Relaxed structures: I-42m Cu2ZnGeSe4(101) on I-42d CuInS2(101)

1 cell of Cu2ZnGeSe4(101) on 1 of CuInS2(101), with [010] along [010]; the film is strained by −0.5% and −1.2% in the plane and +0.9% along its normal. The learned potential PET-MAD placed the film on the substrate, for up to three pairs of terminations. DFT then relaxed up to 6 Å on each side of the interface, with the rest of the substrate held and the rest of the film rigid, and the same atoms of each slab alone.

The interface (20 Cu, 5 Ge, 10 In, 20 S, 20 Se and 5 Zn atoms), relaxed in r2SCAN+rVV10:
80
Lattice="5.4971 0 0 2.7485 6.1944 0 0 0 64" pbc="T T F"
S 1.465 2.058 7.597
Cu 5.491 0.662 8.234
Cu 5.807 3.42 8.885
S 6.739 5.568 9.064
In 2.645 1.441 9.645
S 4.224 3.237 10.429
In 2.75 5.154 11.013
S 1.394 0.859 11.752
Cu 5.51 2.629 12.235
S 6.712 4.486 12.847
Cu 2.748 0.145 13.463
S 4.123 1.927 13.935
In 2.748 3.852 14.694
S 4.282 5.705 15.31
In 5.497 1.364 15.926
S 6.871 3.289 16.685
Cu 5.497 5.071 17.157
S 3.963 0.73 17.773
Cu 2.748 2.584 18.389
S 4.123 4.367 18.862
In 5.497 0.097 19.621
S 1.534 1.95 20.236
In 5.497 3.803 20.852
S 6.871 5.728 21.611
Cu 2.748 1.316 22.084
S 3.963 3.17 22.7
Cu 2.748 5.023 23.315
S 1.374 0.611 23.788
In 5.497 2.536 24.547
S 7.031 4.389 25.163
In 2.748 0.048 25.779
S 4.134 1.96 26.538
Cu 2.756 3.738 26.992
S 3.953 5.599 27.616
Cu 5.503 1.264 28.252
S 1.398 3.035 28.704
In 5.512 4.952 29.427
S 4.25 0.625 30.067
In 2.694 2.449 30.749
S 4.107 4.408 31.421
Cu 8.163 6.107 31.87
Se 1.198 1.783 32.684
Zn 5.428 3.751 33.288
Se 6.831 5.652 33.834
Cu 2.63 1.219 34.497
Se 3.973 3.08 35.142
Ge 2.638 4.97 35.737
Se 1.242 0.654 36.337
Cu 5.364 2.488 36.981
Se 6.783 4.287 37.605
Zn 2.626 0.005 38.237
Se 4.035 1.917 38.87
Cu 2.622 3.723 39.489
Se 3.985 5.548 40.165
Ge 5.376 1.241 40.747
Se 6.733 3.13 41.328
Cu 5.371 4.954 42.004
Se 4.035 0.566 42.624
Zn 2.626 2.478 43.256
Se 4.035 4.39 43.889
Cu 5.371 0.002 44.508
Se 1.236 1.826 45.184
Ge 5.376 3.715 45.766
Se 6.733 5.603 46.347
Cu 2.623 1.233 47.023
Se 4.035 3.039 47.643
Zn 2.626 4.951 48.275
Se 1.286 0.669 48.908
Cu 5.371 2.475 49.528
Se 6.733 4.3 50.203
Ge 5.376 6.188 50.785
Se 3.996 1.863 51.386
Cu 2.613 3.691 52.054
Se 4.071 5.487 52.663
Zn 5.369 1.13 53.33
Se 6.676 3.163 53.903
Cu 5.35 5.06 54.655
Ge 3.035 2.72 55.266
Se 4.087 0.635 55.372
Se 3.781 4.49 56.403

The strained slab of I-42m Cu2ZnGeSe4(101) alone (10 Cu, 5 Ge, 20 Se and 5 Zn atoms), relaxed in r2SCAN+rVV10:
40
Lattice="5.4971 0 0 2.7485 6.1944 0 0 0 38.4" pbc="T T F"
Se 1.515 2.027 7.039
Cu 5.575 0.552 7.876
Zn 5.807 3.362 8.522
Se 6.66 5.653 8.928
Cu 2.282 1.37 9.204
Se 3.899 3.056 10.045
Ge 2.642 5.017 10.714
Se 1.251 0.705 11.271
Cu 5.316 2.516 11.889
Se 6.783 4.287 12.557
Zn 2.626 0.005 13.189
Se 4.035 1.917 13.822
Cu 2.622 3.723 14.442
Se 3.985 5.548 15.117
Ge 5.376 1.241 15.699
Se 6.733 3.13 16.28
Cu 5.371 4.954 16.956
Se 4.035 0.566 17.576
Zn 2.626 2.478 18.209
Se 4.035 4.39 18.841
Cu 5.371 0.002 19.461
Se 1.236 1.826 20.136
Ge 5.376 3.715 20.718
Se 6.733 5.603 21.3
Cu 2.623 1.233 21.975
Se 4.035 3.039 22.595
Zn 2.626 4.951 23.228
Se 1.286 0.669 23.86
Cu 5.371 2.475 24.48
Se 6.733 4.3 25.155
Ge 5.376 6.188 25.737
Se 3.996 1.863 26.339
Cu 2.613 3.691 27.007
Se 4.071 5.487 27.615
Zn 5.369 1.13 28.282
Se 6.676 3.163 28.855
Cu 5.35 5.06 29.607
Ge 3.035 2.72 30.218
Se 4.087 0.635 30.325
Se 3.781 4.49 31.355

The interface (20 Cu, 5 Ge, 10 In, 20 S, 20 Se and 5 Zn atoms), relaxed in r2SCAN+rVV10:
80
Lattice="5.4971 0 0 2.7485 6.1944 0 0 0 64" pbc="T T F"
S 6.85 5.666 7.52
S 4.359 3.288 8.721
In 3.139 1.217 8.804
In 2.766 5.019 9.385
S 1.265 0.827 10.302
Cu 5.394 2.672 10.66
S 6.734 4.461 11.304
Cu 2.767 0.115 11.906
S 4.109 1.922 12.416
In 2.748 3.852 13.164
S 4.282 5.705 13.78
In 5.497 1.364 14.396
S 6.871 3.289 15.154
Cu 5.497 5.071 15.627
S 3.963 0.73 16.243
Cu 2.748 2.584 16.859
S 4.123 4.367 17.331
In 5.497 0.097 18.09
S 1.534 1.95 18.706
In 5.497 3.803 19.322
S 6.871 5.728 20.081
Cu 2.748 1.316 20.553
S 3.963 3.17 21.169
Cu 2.748 5.023 21.785
S 1.374 0.611 22.258
In 5.497 2.536 23.017
S 7.031 4.389 23.632
In 2.748 0.048 24.248
S 4.123 1.972 25.007
Cu 2.748 3.755 25.48
S 3.963 5.609 26.096
Cu 5.501 1.272 26.692
S 1.378 3.039 27.196
In 5.506 4.974 27.931
S 4.302 0.63 28.534
In 2.764 2.461 29.177
S 4.091 4.416 29.888
Cu 5.513 0.046 30.403
S 1.288 1.805 31.086
Cu 5.453 3.587 31.517
Se 6.763 5.508 32.147
Ge 2.69 1.155 32.837
Se 4.013 3.072 33.375
Cu 2.602 4.897 33.995
Se 1.272 0.505 34.657
Zn 5.391 2.43 35.296
Se 6.803 4.331 35.915
Cu 5.377 6.135 36.527
Se 3.997 1.76 37.207
Ge 2.643 3.65 37.788
Se 4.001 5.538 38.37
Cu 5.387 1.168 39.045
Se 6.799 2.974 39.665
Zn 5.391 4.886 40.298
Se 4.05 0.604 40.93
Cu 2.638 2.41 41.55
Se 4.001 4.235 42.225
Ge 8.141 6.123 42.807
Se 1.252 1.817 43.389
Cu 5.387 3.641 44.064
Se 6.799 5.447 44.684
Zn 2.642 1.165 45.317
Se 4.05 3.077 45.949
Cu 2.638 4.883 46.569
Se 1.252 0.514 47.245
Ge 5.392 2.402 47.826
Se 6.749 4.29 48.408
Cu 5.387 6.114 49.083
Se 4.05 1.726 49.703
Zn 2.642 3.638 50.336
Se 4.05 5.551 50.968
Cu 5.327 1.115 51.646
Se 6.751 2.943 52.24
Ge 5.409 4.822 52.809
Se 3.904 0.579 53.486
Cu 2.288 2.272 54.313
Se 3.924 4.182 54.575
Zn 0.326 0.261 54.996
Cu 5.597 3.112 55.644
Se 1.51 1.611 56.48

The strained slab of I-42m Cu2ZnGeSe4(101) alone (10 Cu, 5 Ge, 20 Se and 5 Zn atoms), relaxed in r2SCAN+rVV10:
40
Lattice="5.4971 0 0 2.7485 6.1944 0 0 0 38.4" pbc="T T F"
Se 6.538 5.314 7.085
Se 4.102 2.982 8.079
Ge 3.033 0.9 8.206
Cu 2.649 4.75 8.773
Se 1.164 0.472 9.56
Zn 5.371 2.517 10.144
Se 6.843 4.349 10.776
Cu 5.372 6.139 11.376
Se 4.001 1.773 12.069
Ge 2.643 3.65 12.665
Se 4.001 5.538 13.246
Cu 5.387 1.168 13.922
Se 6.799 2.974 14.542
Zn 5.391 4.886 15.175
Se 4.05 0.604 15.807
Cu 2.638 2.41 16.427
Se 4.001 4.235 17.102
Ge 8.141 6.123 17.684
Se 1.252 1.817 18.266
Cu 5.387 3.641 18.941
Se 6.799 5.447 19.561
Zn 2.642 1.165 20.194
Se 4.05 3.077 20.826
Cu 2.638 4.883 21.446
Se 1.252 0.514 22.122
Ge 5.392 2.402 22.703
Se 6.749 4.29 23.285
Cu 5.387 6.114 23.96
Se 4.05 1.726 24.58
Zn 2.642 3.638 25.213
Se 4.05 5.551 25.845
Cu 5.327 1.115 26.523
Se 6.751 2.943 27.117
Ge 5.409 4.822 27.686
Se 3.904 0.579 28.363
Cu 2.288 2.272 29.19
Se 3.924 4.182 29.452
Zn 0.326 0.261 29.873
Cu 5.597 3.112 30.52
Se 1.51 1.611 31.357

The interface (20 Cu, 5 Ge, 10 In, 20 S, 20 Se and 5 Zn atoms), relaxed in r2SCAN+rVV10:
80
Lattice="5.4971 0 0 2.7485 6.1944 0 0 0 64" pbc="T T F"
S 1.465 2.058 7.441
Cu 5.491 0.662 8.078
Cu 5.807 3.42 8.729
S 6.739 5.568 8.908
In 2.645 1.441 9.489
S 4.224 3.237 10.273
In 2.75 5.154 10.857
S 1.394 0.859 11.596
Cu 5.51 2.629 12.079
S 6.712 4.486 12.691
Cu 2.748 0.145 13.307
S 4.123 1.927 13.78
In 2.748 3.852 14.538
S 4.282 5.705 15.154
In 5.497 1.364 15.77
S 6.871 3.289 16.529
Cu 5.497 5.071 17.002
S 3.963 0.73 17.617
Cu 2.748 2.584 18.233
S 4.123 4.367 18.706
In 5.497 0.097 19.465
S 1.534 1.95 20.081
In 5.497 3.803 20.696
S 6.871 5.728 21.455
Cu 2.748 1.316 21.928
S 3.963 3.17 22.544
Cu 2.748 5.023 23.159
S 1.374 0.611 23.632
In 5.497 2.536 24.391
S 7.031 4.389 25.007
In 2.748 0.048 25.622
S 4.13 1.967 26.376
Cu 2.758 3.747 26.839
S 3.959 5.598 27.477
Cu 5.476 1.264 28.102
S 1.396 3.033 28.543
In 5.56 4.982 29.27
S 4.289 0.612 29.931
In 2.724 2.386 30.55
S 4.105 4.389 31.28
Se 1.054 1.653 32.401
Ge 5.468 3.685 33.018
Se 6.862 5.539 33.354
Cu 2.683 1.101 34.071
Se 4.005 2.973 34.764
Zn 2.605 4.924 35.367
Se 1.329 0.604 35.99
Cu 5.391 2.399 36.608
Se 6.75 4.229 37.296
Ge 5.4 6.123 37.874
Se 4.008 1.816 38.455
Cu 2.646 3.641 39.131
Se 4.058 5.447 39.751
Zn 5.398 1.165 40.383
Se 6.807 3.077 41.016
Cu 5.394 4.883 41.635
Se 4.008 0.513 42.311
Ge 2.651 2.401 42.893
Se 4.008 4.289 43.474
Cu 8.143 6.114 44.15
Se 1.31 1.726 44.77
Zn 5.398 3.638 45.402
Se 6.807 5.55 46.035
Cu 2.646 1.162 46.654
Se 4.008 2.986 47.33
Ge 2.651 4.874 47.912
Se 1.26 0.568 48.493
Cu 5.395 2.393 49.169
Se 6.807 4.199 49.789
Zn 5.398 6.111 50.421
Se 4.058 1.829 51.054
Cu 2.586 3.588 51.732
Se 4.01 5.415 52.325
Ge 5.417 1.1 52.894
Se 6.66 3.051 53.571
Cu 5.044 4.745 54.398
Se 3.932 0.46 54.661
Zn 3.082 2.733 55.082
Cu 2.856 5.585 55.729
Se 4.267 4.083 56.566
